Relaxed point defects in AsP3B4 (Pmn21)

Each is one defect in a periodic cell, named by the atoms that it adds and removes. Nearby atoms may have rearranged, and its site needn't be the most stable one. Unless it was free, the lattice is the bulk crystal's, which may come from another functional.

One P vacancy (As8B32P23, charge -3, atomic moments summing to 0.9 μB), loosely relaxed in r2SCAN+rVV10:
63
Lattice="6.456 5.5906 -5.3573 6.456 -5.5906 -5.3573 -6.456 5.5906 -5.3573" pbc="T T T"
B 6.457 4.496 -14.046
P 4.843 3.718 -13.395
P 8.073 3.718 -13.395
As 3.361 6.534 -13.402
B 6.458 1.027 -11.403
B 1.661 3.703 -11.425
B 4.786 3.681 -11.417
B 8.13 3.68 -11.417
B 1.687 9.276 -11.415
B 3.208 0.919 -11.263
B 9.71 0.92 -11.261
B 3.237 6.484 -11.32
P 1.531 1.891 -10.709
P 4.838 1.868 -10.688
P 8.078 1.868 -10.688
P 3.228 4.62 -10.715
As 0.002 4.692 -10.7
As 6.458 4.67 -10.739
P 1.636 7.458 -10.713
As 0.002 10.243 -10.704
B -0.859 2.089 -8.884
B 0.877 2.089 -8.884
B 3.231 -1.011 -8.722
B 9.684 -1.011 -8.722
B 4.877 1.863 -8.713
B 8.033 1.863 -8.713
B 3.215 4.526 -8.735
B -1.581 7.49 -8.727
B 1.584 7.49 -8.727
B 6.457 -0.922 -8.63
B 6.458 4.633 -8.645
B 0.002 4.793 -8.614
P 4.839 -1.873 -8.032
P 8.077 -1.874 -8.032
As 3.093 0.944 -8.046
P 6.456 0.946 -8.025
P -1.534 3.722 -8.048
P 1.541 3.726 -8.048
P 4.841 3.683 -8.03
P 8.076 3.682 -8.03
As -3.235 6.487 -8.012
As 3.24 6.489 -8.011
P 0.002 6.622 -8.026
B 6.459 -4.6 -6.138
B 4.799 -1.888 -6.067
B 6.457 1.03 -6.056
B -1.665 3.69 -6.066
B 1.67 3.69 -6.065
B 4.773 3.686 -6.058
B 3.221 0.893 -5.963
B 0.001 1.008 -5.933
P 3.232 -0.971 -5.358
P -1.596 1.86 -5.363
P 1.599 1.86 -5.363
P 4.823 1.868 -5.356
As 0.003 4.661 -5.352
P 4.932 -3.701 -5.348
P -3.223 4.631 -5.348
P 3.227 4.631 -5.347
B 3.247 -1.069 -3.378
B -1.561 1.893 -3.381
B 1.565 1.891 -3.381
P 0.002 0.933 -2.721

One P vacancy (As8B32P23, charge -2, atomic moments summing to 0.5 μB), loosely relaxed in r2SCAN+rVV10:
63
Lattice="6.456 5.5906 -5.3573 6.456 -5.5906 -5.3573 -6.456 5.5906 -5.3573" pbc="T T T"
B 6.458 4.482 -14.061
P 4.846 3.713 -13.399
P 8.07 3.713 -13.399
As 3.394 6.537 -13.392
B 6.458 1.019 -11.405
B 1.659 3.704 -11.416
B 4.788 3.688 -11.422
B 8.128 3.688 -11.422
B 1.684 9.281 -11.423
B 3.208 0.921 -11.278
B 9.708 0.921 -11.277
B 3.246 6.488 -11.322
P 1.545 1.883 -10.701
P 4.836 1.874 -10.697
P 8.08 1.875 -10.697
P 3.231 4.621 -10.716
As 0.002 4.695 -10.7
As 6.457 4.684 -10.747
P 1.637 7.46 -10.721
As 0.002 10.239 -10.712
B -0.913 2.014 -8.805
B 0.922 2.016 -8.805
B 3.22 -0.999 -8.727
B 9.696 -0.999 -8.727
B 4.862 1.871 -8.722
B 8.053 1.871 -8.722
B 3.214 4.528 -8.74
B 6.458 4.652 -8.654
B -1.578 7.483 -8.734
B 1.582 7.483 -8.734
B 6.457 -0.922 -8.629
B 0.002 4.778 -8.616
P 4.835 -1.865 -8.028
P 8.08 -1.865 -8.029
As 3.064 0.947 -8.035
P 6.458 0.942 -8.028
P -1.539 3.72 -8.041
P 1.544 3.721 -8.04
P 4.839 3.693 -8.037
P 8.078 3.693 -8.037
As -3.234 6.489 -8.019
As 3.237 6.49 -8.019
P 0.002 6.606 -8.03
B 6.458 -4.603 -6.127
B 4.801 -1.888 -6.058
B 6.458 1.025 -6.059
B -1.665 3.697 -6.061
B 1.668 3.697 -6.06
B 4.776 3.69 -6.065
B 3.213 0.898 -5.965
B 0.001 1.026 -5.967
P 3.23 -0.969 -5.359
P -1.596 1.867 -5.361
P 1.6 1.867 -5.361
P 4.823 1.869 -5.363
P -3.226 4.637 -5.351
P 3.23 4.637 -5.351
P 4.917 -3.709 -5.343
As 0.002 4.662 -5.347
B 3.247 -1.064 -3.383
B -1.566 1.896 -3.378
B 1.569 1.896 -3.378
P 0.002 0.943 -2.713

One P vacancy (As8B32P23, charge -4, atomic moments summing to 0.5 μB), loosely relaxed in r2SCAN+rVV10:
63
Lattice="6.456 5.5906 -5.3573 6.456 -5.5906 -5.3573 -6.456 5.5906 -5.3573" pbc="T T T"
B 6.458 4.465 -14.035
P 4.847 3.718 -13.397
P 8.069 3.717 -13.397
As 3.348 6.534 -13.401
B 6.457 1.038 -11.402
B 1.667 3.706 -11.431
B 4.786 3.674 -11.419
B 8.13 3.675 -11.419
B 1.683 9.276 -11.415
B 3.205 0.915 -11.259
B 9.712 0.915 -11.258
B 3.231 6.484 -11.312
P 1.524 1.902 -10.712
P 4.837 1.866 -10.687
P 8.078 1.867 -10.688
P 3.232 4.618 -10.717
As 0.001 4.692 -10.698
As 6.458 4.661 -10.738
P 1.631 7.464 -10.705
As 0.002 10.238 -10.682
B -0.831 2.153 -8.931
B 0.843 2.153 -8.93
B 3.234 -1.014 -8.717
B 9.682 -1.014 -8.717
B 4.886 1.855 -8.712
B 8.026 1.855 -8.713
B 3.219 4.509 -8.734
B -1.588 7.5 -8.723
B 1.591 7.5 -8.723
B 6.458 -0.934 -8.633
B 6.458 4.623 -8.639
B 0.002 4.814 -8.606
P -1.532 3.73 -8.051
P 1.538 3.732 -8.051
P 4.838 -1.879 -8.035
P 8.078 -1.879 -8.034
As 3.109 0.943 -8.044
P 6.457 0.941 -8.028
P 4.842 3.67 -8.028
P 8.075 3.669 -8.029
As -3.238 6.472 -8.017
As 3.242 6.473 -8.017
P 0.002 6.65 -8.022
B 6.458 -4.588 -6.135
B 4.792 -1.885 -6.073
B 6.457 1.035 -6.057
B -1.669 3.685 -6.066
B 1.673 3.685 -6.066
B 4.778 3.685 -6.057
B 3.227 0.894 -5.954
B 0.001 0.999 -5.919
P 4.937 -3.689 -5.353
P 3.228 -0.972 -5.36
P -1.595 1.857 -5.359
P 1.598 1.858 -5.359
As 0.002 4.656 -5.359
P 4.828 1.873 -5.347
P -3.227 4.626 -5.347
P 3.231 4.626 -5.347
B 3.242 -1.084 -3.378
B -1.557 1.886 -3.377
B 1.56 1.886 -3.377
P 0.002 0.928 -2.717

One As vacancy (As7B32P24, charge -2, atomic moments summing to 0.5 μB), loosely relaxed in r2SCAN+rVV10:
63
Lattice="6.456 5.5906 -5.3573 6.456 -5.5906 -5.3573 -6.456 5.5906 -5.3573" pbc="T T T"
B 6.46 4.68 -13.991
P 4.839 3.72 -13.392
P 8.08 3.72 -13.39
As 3.235 6.516 -13.39
B 1.744 3.644 -11.452
B 6.462 1.029 -11.422
B 4.771 3.708 -11.416
B 8.142 3.713 -11.411
B 1.688 9.274 -11.411
B 3.223 0.907 -11.312
B 9.694 0.902 -11.309
B 3.228 6.496 -11.309
P 1.606 1.905 -10.729
P 4.835 1.883 -10.718
P 8.085 1.886 -10.717
P 3.185 4.626 -10.725
As 6.454 4.669 -10.716
P 1.602 7.44 -10.723
As 0.004 10.246 -10.716
B -1.552 1.9 -8.752
B 1.559 1.898 -8.754
B 3.228 4.579 -8.751
B 3.243 -1.016 -8.749
B 9.674 -1.016 -8.747
B 4.902 1.89 -8.743
B 8.014 1.887 -8.742
B -1.556 7.486 -8.746
B 1.563 7.487 -8.745
B 6.455 -0.908 -8.628
B 6.46 4.677 -8.634
B 0.01 4.684 -8.527
P -1.589 3.729 -8.062
P 1.601 3.726 -8.064
P 0.004 6.539 -8.063
P 4.852 -1.873 -8.007
P 8.057 -1.87 -8
As 3.226 0.926 -8.035
P 0.005 0.964 -8.05
P 6.457 0.957 -8.015
P 4.84 3.711 -8.033
P 8.078 3.708 -8.032
As 3.236 6.515 -8.034
B 6.457 -4.582 -6.06
B 4.669 -1.976 -6.126
B 0.002 1.016 -6.07
B 6.46 1.164 -6.122
B -1.664 3.691 -6.062
B 1.669 3.69 -6.069
B 4.774 3.685 -6.053
B 3.234 0.909 -5.953
P 4.851 -3.693 -5.371
P 3.27 -0.959 -5.367
P 4.861 1.85 -5.367
P -1.611 1.871 -5.36
P 1.614 1.874 -5.362
P -3.221 4.63 -5.363
P 3.222 4.627 -5.363
As 0.003 4.671 -5.35
B 3.237 -1.012 -3.392
B -1.548 1.901 -3.386
B 1.553 1.9 -3.386
As 3.227 0.926 -2.679
P 0.004 0.957 -2.681

One B vacancy (As8B31P24, charge -3), relaxed in r2SCAN+rVV10:
63
Lattice="6.456 5.5906 -5.3573 6.456 -5.5906 -5.3573 -6.456 5.5906 -5.3573" pbc="T T T"
B 6.457 4.694 -13.986
P 4.831 3.732 -13.402
P 8.084 3.732 -13.4
B 6.456 1.041 -11.447
B 1.65 3.707 -11.431
B 4.775 3.705 -11.423
B 8.138 3.704 -11.421
B 1.672 9.288 -11.42
B 3.23 0.913 -11.322
B 9.684 0.913 -11.321
B 3.222 6.499 -11.314
P 1.622 1.887 -10.713
P 4.845 1.88 -10.72
P 8.069 1.879 -10.72
P 3.214 4.63 -10.716
As 6.456 4.667 -10.714
P 1.604 7.463 -10.716
As 0 10.258 -10.711
As 0.001 4.668 -10.57
B 3.25 -1.011 -8.744
B 9.663 -1.011 -8.743
B 6.457 -0.913 -8.655
B -1.578 1.901 -8.727
B 1.581 1.902 -8.727
B 4.903 1.902 -8.742
B 8.01 1.902 -8.741
B 3.238 4.558 -8.731
B -1.536 7.512 -8.73
B 1.537 7.512 -8.729
B 6.457 4.671 -8.63
P 4.853 -1.88 -8.034
P 8.06 -1.88 -8.035
As 3.236 0.915 -8.04
As 9.677 0.915 -8.04
P 0.002 0.98 -8.047
P 6.456 0.955 -8.039
P -1.62 3.725 -8.041
P 1.622 3.725 -8.041
P 4.852 3.727 -8.043
P 8.062 3.727 -8.041
P 0 6.547 -8.049
As 3.215 6.514 -8.046
B 6.457 -4.573 -6.057
B 4.808 -1.885 -6.074
B 0.001 1.019 -6.064
B 6.456 0.992 -6.079
B -1.693 3.683 -6.083
B 1.695 3.683 -6.083
B 4.785 3.698 -6.064
B 3.236 0.908 -5.957
P 4.837 -3.704 -5.355
P 3.244 -0.962 -5.359
P -1.62 1.878 -5.357
P 1.623 1.878 -5.357
P 4.854 1.873 -5.359
P -3.221 4.632 -5.361
P 3.223 4.632 -5.36
As 0.001 4.669 -5.368
B 3.22 -1.033 -3.374
B -1.553 1.888 -3.378
B 1.556 1.888 -3.379
As 3.242 0.922 -2.689
P 0.002 0.951 -2.679

One B vacancy (As8B31P24, charge -1, atomic moments summing to 1.2 μB), relaxed in r2SCAN+rVV10:
63
Lattice="6.456 5.5906 -5.3573 6.456 -5.5906 -5.3573 -6.456 5.5906 -5.3573" pbc="T T T"
B 6.464 4.68 -13.995
P 4.848 3.714 -13.393
P 8.071 3.714 -13.399
As 3.244 6.515 -13.392
B 6.452 1.014 -11.423
B 1.674 3.683 -11.447
B 4.784 3.693 -11.42
B 8.13 3.696 -11.423
B 1.672 9.289 -11.418
B 3.207 0.925 -11.335
B 9.69 0.914 -11.317
B 3.23 6.498 -11.319
P 1.612 1.889 -10.695
P 4.828 1.869 -10.718
P 8.073 1.875 -10.719
P 3.22 4.625 -10.724
As 0.012 4.656 -10.717
As 6.456 4.66 -10.712
P 1.617 7.464 -10.722
As 0.004 10.269 -10.715
B 3.216 -0.992 -8.743
B 9.691 -1.01 -8.747
B -1.511 1.897 -8.744
B 4.872 1.893 -8.743
B 8.007 1.898 -8.744
B 3.221 4.555 -8.748
B -1.553 7.479 -8.747
B 1.561 7.476 -8.743
B 6.452 -0.912 -8.644
B 0.017 4.658 -8.642
B 6.454 4.682 -8.642
P 4.832 -1.859 -8.034
P 8.07 -1.863 -8.047
P 0.026 0.944 -7.993
P 6.439 0.949 -8.035
As 3.138 0.971 -8.022
P -1.608 3.717 -8.042
P 1.623 3.715 -8.001
P 4.846 3.716 -8.041
P 8.068 3.721 -8.038
P 0.005 6.543 -8.041
As 3.227 6.509 -8.036
B 6.478 -4.566 -6.083
B 4.787 -1.893 -6.061
B 6.454 1.007 -6.063
B -1.677 3.699 -6.063
B 1.674 3.712 -6.053
B 4.791 3.696 -6.063
B 3.237 0.906 -5.96
B -0.011 1.003 -6.05
P 4.858 -3.72 -5.363
P 3.231 -0.954 -5.365
P -1.618 1.876 -5.356
P 4.839 1.87 -5.364
P -3.232 4.649 -5.362
P 3.235 4.637 -5.361
As -0.004 4.668 -5.359
P 1.618 1.874 -5.344
B 3.231 -1.014 -3.391
B -1.562 1.899 -3.387
B 1.559 1.898 -3.383
As 3.231 0.924 -2.682
P -0.004 0.962 -2.689

One B vacancy (As8B31P24, charge -2, atomic moments summing to 0.6 μB), loosely relaxed in r2SCAN+rVV10:
63
Lattice="6.456 5.5906 -5.3573 6.456 -5.5906 -5.3573 -6.456 5.5906 -5.3573" pbc="T T T"
B 6.457 4.683 -13.991
P 4.831 3.732 -13.399
P 8.084 3.734 -13.399
B 6.457 1.05 -11.44
B 1.648 3.706 -11.433
B 4.773 3.707 -11.42
B 8.141 3.707 -11.42
B 1.675 9.288 -11.419
B 3.232 0.914 -11.322
B 9.682 0.914 -11.323
B 3.219 6.503 -11.315
P 1.62 1.886 -10.719
P 4.842 1.885 -10.718
P 8.072 1.884 -10.718
P 3.207 4.636 -10.72
As 6.457 4.666 -10.716
P 1.603 7.466 -10.714
As 0.001 10.259 -10.714
As 0 4.675 -10.594
B 3.248 -1.005 -8.745
B 9.665 -1.007 -8.744
B 6.457 -0.91 -8.65
B -1.571 1.883 -8.738
B 1.57 1.885 -8.738
B 4.9 1.908 -8.743
B 8.013 1.907 -8.742
B 3.195 4.578 -8.742
B -1.535 7.516 -8.731
B 1.538 7.518 -8.731
B 6.456 4.684 -8.638
P 4.852 -1.878 -8.039
P 8.061 -1.878 -8.039
As 3.243 0.916 -8.036
As 9.67 0.914 -8.037
P 0.001 0.955 -8.046
P 6.456 0.961 -8.038
P -1.603 3.676 -8.02
P 1.606 3.678 -8.019
P 4.835 3.723 -8.035
P 8.08 3.722 -8.035
As -3.207 6.521 -8.045
As 3.21 6.521 -8.045
P 0.004 6.562 -8.038
B 6.457 -4.574 -6.061
B 4.809 -1.885 -6.076
B 0.001 1.011 -6.067
B 6.456 0.997 -6.08
B -1.681 3.678 -6.07
B 1.682 3.679 -6.07
B 4.782 3.698 -6.062
B 3.238 0.912 -5.957
P 4.838 -3.705 -5.362
P 3.25 -0.955 -5.362
P -1.617 1.871 -5.356
P 1.619 1.871 -5.356
P 4.854 1.876 -5.357
P -3.22 4.636 -5.363
P 3.221 4.636 -5.362
As 0 4.676 -5.365
B 3.263 -1.013 -3.384
B -1.556 1.889 -3.38
B 1.558 1.889 -3.38
P 0.001 0.955 -2.68

One interstitial P atom (As8B32P25, charge +1), loosely relaxed in r2SCAN+rVV10:
65
Lattice="6.456 5.5906 -5.3573 6.456 -5.5906 -5.3573 -6.456 5.5906 -5.3573" pbc="T T T"
B 6.488 4.67 -13.998
P 4.858 3.724 -13.395
P 8.088 3.693 -13.386
As 3.231 6.511 -13.374
B 1.598 3.82 -11.455
B 6.605 0.982 -11.447
B 4.819 3.669 -11.424
B 8.145 3.683 -11.414
B 1.703 9.28 -11.42
B 3.513 0.77 -11.25
B 9.671 0.908 -11.325
B 3.242 6.477 -11.311
P 5.081 1.841 -10.742
P 8.131 1.865 -10.713
P 0.951 2.188 -10.662
P 3.233 4.599 -10.706
As 6.477 4.643 -10.709
P 1.636 7.464 -10.71
As 0.028 10.24 -10.706
P 2.862 1.927 -9.869
B 1.13 2.148 -8.815
B 3.284 -1.143 -8.748
B 9.698 -1.007 -8.734
B -1.584 1.876 -8.73
B 5.046 1.878 -8.748
B 8.063 1.889 -8.738
B 3.228 4.562 -8.739
B -1.558 7.507 -8.727
B 1.57 7.479 -8.746
B 6.478 -0.916 -8.638
B -0.031 4.744 -8.631
B 6.47 4.651 -8.638
P 8.074 -1.865 -8.05
P 4.897 -1.932 -8.026
As 3.431 0.743 -8.033
P -0.05 0.922 -8
P 6.545 0.951 -8.024
P -1.608 3.711 -8.039
P 4.858 3.699 -8.03
P 8.088 3.707 -8.034
P 1.567 3.815 -7.995
As -3.215 6.53 -7.968
As 3.237 6.512 -8.034
P 0.011 6.582 -8.044
B 6.313 -4.654 -6.123
B 6.456 1.084 -6.064
B -1.614 3.63 -6.067
B 4.791 3.708 -6.053
B 4.785 -1.898 -6.05
B 0.016 0.984 -6.039
B 1.687 3.693 -6.036
B 3.236 0.922 -5.944
P 4.769 -3.737 -5.351
P 3.23 -0.96 -5.351
As 6.409 -0.811 -5.35
P -1.59 1.831 -5.353
P 1.627 1.868 -5.354
P 3.24 4.643 -5.354
As 0.028 4.651 -5.35
P 4.84 1.911 -5.35
P -3.15 4.53 -5.348
B 3.236 -1.003 -3.363
B -1.534 1.856 -3.392
B 1.565 1.885 -3.346
P -0.005 0.92 -2.704

One interstitial P atom (As8B32P25, charge +3), loosely relaxed in r2SCAN+rVV10:
65
Lattice="6.456 5.5906 -5.3573 6.456 -5.5906 -5.3573 -6.456 5.5906 -5.3573" pbc="T T T"
B 6.456 4.614 -14.043
P 4.835 3.705 -13.423
P 8.075 3.704 -13.423
B 6.455 1.082 -11.477
B 4.773 3.702 -11.46
B 8.138 3.702 -11.459
B 1.674 9.276 -11.452
B 1.666 3.687 -11.436
B 3.176 6.478 -11.366
B 3.234 0.918 -11.345
B 9.677 0.917 -11.346
P 1.612 1.862 -10.755
P 3.225 4.627 -10.753
P 4.83 1.894 -10.736
P 8.081 1.893 -10.737
As 6.455 4.609 -10.714
P 1.604 7.463 -10.74
B 3.227 -1.016 -8.759
B 9.683 -1.015 -8.76
B -1.58 1.877 -8.779
B 1.58 1.876 -8.78
B 4.903 1.898 -8.765
B 8.006 1.898 -8.766
B 3.285 4.604 -8.794
B -1.565 7.484 -8.769
B 1.563 7.484 -8.77
B -0.001 4.706 -8.669
B 6.454 4.668 -8.654
B 6.454 -0.911 -8.593
P 8.074 -1.874 -8.052
P 0 0.888 -8.131
As 3.246 0.921 -8.065
As 9.664 0.922 -8.068
P 6.454 0.973 -8.054
P -1.673 3.743 -8.134
P 1.673 3.743 -8.136
P 4.85 3.715 -8.063
P 8.06 3.715 -8.064
As 3.222 6.517 -8.06
P -0.001 6.567 -8.077
P 4.836 -1.874 -8.05
P 0.007 2.845 -6.687
B 6.455 -4.594 -6.084
B 4.788 -1.905 -6.077
B -0.005 0.965 -6.081
B 6.455 1.015 -6.079
B -1.72 3.689 -6.1
B 1.719 3.689 -6.098
B 4.78 3.685 -6.093
B 3.278 0.886 -6.006
P 4.842 -3.73 -5.397
P 3.231 -0.966 -5.394
As 6.455 -0.928 -5.391
P 4.852 1.872 -5.382
As 6.456 4.648 -5.387
P -3.268 4.656 -5.363
P 3.266 4.656 -5.364
P -1.718 1.817 -5.319
P 1.716 1.814 -5.317
As -0.004 4.81 -5.285
B 3.171 -0.988 -3.435
B -1.553 1.893 -3.368
B 1.55 1.893 -3.366
P -0.002 0.94 -2.699
As 3.231 0.926 -2.702

One interstitial P atom (As8B32P25, charge -1), loosely relaxed in r2SCAN+rVV10:
65
Lattice="6.456 5.5906 -5.3573 6.456 -5.5906 -5.3573 -6.456 5.5906 -5.3573" pbc="T T T"
B 6.391 4.553 -13.999
P 4.803 3.645 -13.361
P 8.043 3.686 -13.411
B 3.212 0.887 -11.351
B 6.435 1.014 -11.437
B 1.641 3.685 -11.391
B 4.761 3.678 -11.4
B 8.099 3.685 -11.444
B 1.67 9.274 -11.434
B 9.679 0.935 -11.305
B 3.209 6.504 -11.301
P 1.575 1.817 -10.802
P 4.814 1.864 -10.724
P 8.048 1.876 -10.729
P 3.213 4.629 -10.691
As 6.446 4.658 -10.718
P 1.595 7.458 -10.722
As 0.004 10.225 -10.715
B 1.372 1.65 -8.926
B 3.201 -1.039 -8.761
B -1.627 1.865 -8.76
B 4.862 1.911 -8.755
B 7.967 1.89 -8.753
B -0.251 4.723 -8.778
B -1.604 7.452 -8.753
B 3.41 4.71 -8.739
B 6.501 4.673 -8.652
B 1.529 7.462 -8.749
B 9.71 -0.996 -8.639
B 6.436 -0.891 -8.647
P 4.834 -1.861 -8.07
P -0.104 0.796 -8.078
As 3.149 0.948 -8.069
P 6.413 0.97 -8.065
P 0.613 3.219 -8.105
P -1.769 3.715 -8.078
P 8.038 3.705 -8.054
P -0.03 6.518 -8.057
P 8.056 -1.869 -8.023
As 9.633 0.931 -8.008
P 4.937 3.75 -8.047
As 3.243 6.585 -8.033
P 2.49 3.606 -7.552
B 6.41 -4.606 -6.102
B 4.753 -1.891 -6.105
B -0.008 1.017 -6.102
B 6.431 1.027 -6.099
B -1.686 3.708 -6.104
B 4.791 3.701 -6.058
B 3.191 0.911 -5.982
B 1.803 3.779 -5.812
P 4.821 -3.701 -5.377
P 3.187 -0.964 -5.395
As 6.399 -0.903 -5.425
P -1.622 1.887 -5.389
P 4.813 1.871 -5.383
P -3.241 4.62 -5.368
As 0.005 4.677 -5.376
P 1.609 1.887 -5.323
P 3.317 4.701 -5.206
B 3.12 -1.044 -3.427
B -1.541 1.936 -3.413
B 1.537 1.884 -3.36
P -0.024 0.948 -2.705
As 3.2 0.881 -2.705

One interstitial P atom (As8B32P25, charge -3), loosely relaxed in r2SCAN+rVV10:
65
Lattice="6.456 5.5906 -5.3573 6.456 -5.5906 -5.3573 -6.456 5.5906 -5.3573" pbc="T T T"
B 6.446 4.878 -13.823
P 4.859 3.77 -13.401
P 8.048 3.756 -13.369
As 3.253 6.544 -13.377
B 1.988 9.027 -11.579
B 6.459 1.015 -11.445
B 4.813 3.682 -11.406
B 8.115 3.678 -11.39
B 1.71 3.814 -11.42
B 3.198 0.948 -11.299
B 9.712 0.928 -11.293
B 3.373 6.455 -11.304
P 4.861 1.863 -10.725
P 8.059 1.856 -10.721
P 1.637 2.033 -10.706
P 3.287 4.644 -10.723
As -0.004 4.704 -10.7
As 6.467 4.7 -10.658
P 1.783 7.334 -10.738
P 0.52 -0.167 -10.212
B 4.898 1.903 -8.751
B 8.015 1.889 -8.753
B 3.23 4.606 -8.76
B -1.572 7.529 -8.772
B 1.574 7.518 -8.766
B 3.204 -0.991 -8.737
B 9.698 -0.985 -8.736
B -1.56 1.97 -8.694
B 1.545 1.98 -8.705
B 6.452 -0.869 -8.637
B 0 4.707 -8.616
B 6.466 4.675 -8.54
P 4.792 3.717 -8.061
P 8.14 3.698 -8.07
P 0 6.586 -8.083
P 4.834 -1.829 -8.021
P 8.074 -1.816 -8.025
As 3.192 0.961 -8.044
P 6.454 0.989 -8.027
P -1.628 3.779 -8.01
P 1.63 3.788 -8.007
As 3.243 6.546 -8.014
As -3.236 6.555 -8.018
P -0.011 1.107 -7.881
B 4.558 3.541 -6.171
B 6.456 1.037 -6.055
B 6.437 -4.343 -6.007
B 4.758 -1.828 -6.048
B 3.107 0.875 -5.962
B -1.694 3.745 -6.034
B 1.697 3.747 -6.028
B 0.007 1.114 -5.936
As 6.472 3.522 -5.587
P 3.188 -0.945 -5.368
P 4.685 1.783 -5.382
P -3.271 4.649 -5.352
As -0.001 4.677 -5.367
P 4.812 -3.622 -5.32
P -1.601 1.93 -5.309
P 1.619 1.924 -5.308
P 3.256 4.651 -5.345
B 3.237 -0.979 -3.406
B -1.546 1.932 -3.334
B 1.553 1.934 -3.334
P 0.003 0.987 -2.612

One interstitial P atom (As8B32P25, charge +2, atomic moments summing to 0.5 μB), loosely relaxed in r2SCAN+rVV10:
65
Lattice="6.456 5.5906 -5.3573 6.456 -5.5906 -5.3573 -6.456 5.5906 -5.3573" pbc="T T T"
B 6.455 4.639 -14.039
P 4.839 3.707 -13.427
P 8.072 3.706 -13.427
B 6.455 1.112 -11.481
B 4.761 3.695 -11.464
B 8.149 3.694 -11.464
B 1.666 9.274 -11.455
B 3.23 0.911 -11.351
B 9.681 0.911 -11.351
B 1.666 3.682 -11.44
B 3.155 6.471 -11.36
P 3.223 4.622 -10.758
P 1.611 1.86 -10.749
P 4.815 1.897 -10.743
P 8.096 1.897 -10.744
As 6.455 4.59 -10.725
P 1.592 7.464 -10.744
B 3.224 -1.013 -8.76
B 9.686 -1.013 -8.76
B -1.572 1.885 -8.773
B 1.57 1.886 -8.772
B 4.901 1.9 -8.772
B 8.009 1.9 -8.772
B 3.273 4.594 -8.802
B -1.561 7.487 -8.775
B 1.56 7.486 -8.776
B -0.001 4.701 -8.665
B 6.454 4.664 -8.661
B 6.455 -0.903 -8.602
P 4.835 -1.876 -8.058
P 8.076 -1.876 -8.058
P -0.001 0.911 -8.105
As 3.243 0.925 -8.067
As 9.667 0.925 -8.068
P 6.455 0.977 -8.056
P -1.668 3.744 -8.124
P 1.665 3.743 -8.123
P 4.849 3.717 -8.07
P 8.062 3.717 -8.071
As 3.221 6.512 -8.066
P 0 6.569 -8.082
P -0.003 2.885 -6.473
B 6.455 -4.594 -6.089
B 4.788 -1.909 -6.083
B 0 0.938 -6.073
B 6.455 1.019 -6.086
B -1.762 3.686 -6.121
B 1.76 3.685 -6.12
B 4.789 3.683 -6.097
B 3.3 0.881 -6.003
P 4.844 -3.73 -5.392
P 3.232 -0.968 -5.402
As 6.455 -0.924 -5.39
P 4.863 1.873 -5.386
As 6.456 4.648 -5.385
P -3.275 4.652 -5.364
P 3.273 4.652 -5.364
P -1.728 1.78 -5.326
P 1.728 1.78 -5.327
As 0 4.854 -5.284
B 3.181 -0.997 -3.445
B -1.558 1.891 -3.38
B 1.557 1.891 -3.38
P -0.001 0.943 -2.708
As 3.233 0.922 -2.709

One interstitial As atom (As9B32P24, charge +1), loosely relaxed in r2SCAN+rVV10:
65
Lattice="6.456 5.5906 -5.3573 6.456 -5.5906 -5.3573 -6.456 5.5906 -5.3573" pbc="T T T"
B 6.46 4.677 -13.997
P 4.82 3.75 -13.388
P 7.991 3.586 -13.348
B 1.602 3.879 -11.453
B 1.588 9.133 -11.461
B 6.415 1.022 -11.416
B 8.113 3.654 -11.392
B 4.794 3.77 -11.418
B 9.663 0.908 -11.321
B 3.196 1.266 -11.294
B 3.221 6.498 -11.315
P 1.517 2.142 -10.755
P 8.055 1.844 -10.706
P 4.871 1.992 -10.704
P 3.217 4.669 -10.715
As 6.482 4.669 -10.705
P 1.521 7.356 -10.711
As 0.001 10.266 -10.709
As 2.5 0.067 -9.838
B 3.232 -1.658 -8.816
B 9.671 -0.985 -8.746
B -1.563 1.874 -8.75
B 8.006 1.873 -8.74
B 4.965 2.013 -8.747
B 1.489 2.077 -8.734
B 3.22 4.606 -8.742
B 1.484 7.392 -8.731
B -1.595 7.515 -8.719
B 6.426 -0.884 -8.648
B -0.06 4.713 -8.635
B 6.484 4.703 -8.626
P 8.05 -1.817 -8.052
P -1.611 3.686 -8.067
P 8.054 3.684 -8.05
P 4.906 -1.936 -7.995
As 9.678 0.934 -8.032
P 0.015 0.971 -8.04
P 6.435 0.972 -8.035
As 3.267 1.239 -7.985
P 1.567 3.835 -8.011
P 4.86 3.793 -8.029
As -3.257 6.532 -7.984
P -0.081 6.534 -8.023
As 3.219 6.514 -8.035
B 6.451 -4.535 -6.062
B 0.053 0.97 -6.071
B 6.358 0.999 -6.068
B -1.527 3.57 -6.131
B 4.762 3.725 -6.063
B 4.763 -1.913 -6.038
B 1.656 3.739 -6.044
B 3.198 0.926 -5.926
P 4.812 -3.732 -5.356
P 3.204 -0.961 -5.361
P -1.547 1.773 -5.359
P 3.219 4.654 -5.358
As 6.377 -0.876 -5.349
P 1.598 1.905 -5.344
P 4.807 1.911 -5.344
P -3.153 3.801 -5.302
As -0.025 4.685 -5.345
B -1.521 1.841 -3.374
B 1.547 1.929 -3.367
B 3.213 -1.017 -3.349
P 0.03 0.954 -2.67
